Monoclinic Li2Cu2In8As3PS8 from first principles

This crystal was derived from AgIn2AsS2 (I-4m2; itself a constructed crystal) by replacing Ag by Li, then making a 2 + 2 superlattice of Li and Cu (100) planes (on the ordered crystal's own axes), then replacing 25% of the As by P in an ordered pattern.

Method
We optimised the atoms and lattice with plane-wave r2SCAN in VASP, keeping the symmetry. We then ran the hybrid HSE06 (VASP) on the result.

Computing times, on virtual CPUs of a shared AMD EPYC server
Method | k-points | One run
r2SCAN (VASP) | 5×3×1 | not given
r2SCAN (GPAW) | 5×3×1 | 27 min on 8 CPUs
HSE06 (VASP) | 3×2×1 | not given
One run is the wall time to compute the 24-atom cell from scratch, at fixed geometry with those k-points, plus any analysis of its bands, orbitals and charges, which differs between methods.

The formation energy's elemental references include orthorhombic P and the S8 molecule.

Structure
The crystal is monoclinic (Pm). Its primitive cell in extended XYZ format, in Å:
24
Lattice="-4.1063 0 0 0 -0.0002 -8.2397 0 -16.8785 -0.0004" pbc="T T T"
S -2.053 -9.623 -8.151
S -2.053 -9.616 -4.196
S 0 -1.254 -1.971
S 0 -1.222 -6.282
S -2.053 -15.723 -0.016
S -2.053 -15.665 -4.111
S 0 -7.162 -2.041
S 0 -7.239 -6.191
P -2.053 -4.246 -8.225
As -2.053 -4.191 -4.133
As 0 -12.627 -2.059
As 0 -12.686 -6.187
Cu 0 -16.876 -0.023
Cu -2.053 -8.387 -6.175
Li 0 -0.062 -4.115
Li -2.053 -8.432 -2.039
In 0 -5.734 -8.223
In 0 -5.78 -4.13
In -2.053 -14.225 -2.056
In -2.053 -14.269 -6.19
In 0 -11.073 -8.213
In 0 -11.074 -4.152
In -2.053 -2.706 -1.992
In -2.053 -2.672 -6.249

Properties
Property | r2SCAN | HSE06
Band gap (eV) | 0.32 | 1.11
Formation energy (eV/atom) | −0.698 | n/a
Volume per atom (Å³) | 23.79 | n/a
Harmonic-mean electron mass (m_e) | 0.085 | n/a

In r2SCAN the gap is direct in this ordered cell; the valence edge is mainly Cu d and S p; the conduction edge is mainly In s and S s. PBEsol in the program VASP disagrees on the band gap, giving 0.03 eV.

Stability
At 0 K, the machine-learned potential PET-OMat-S finds no imaginary vibration in a supercell of 48 atoms.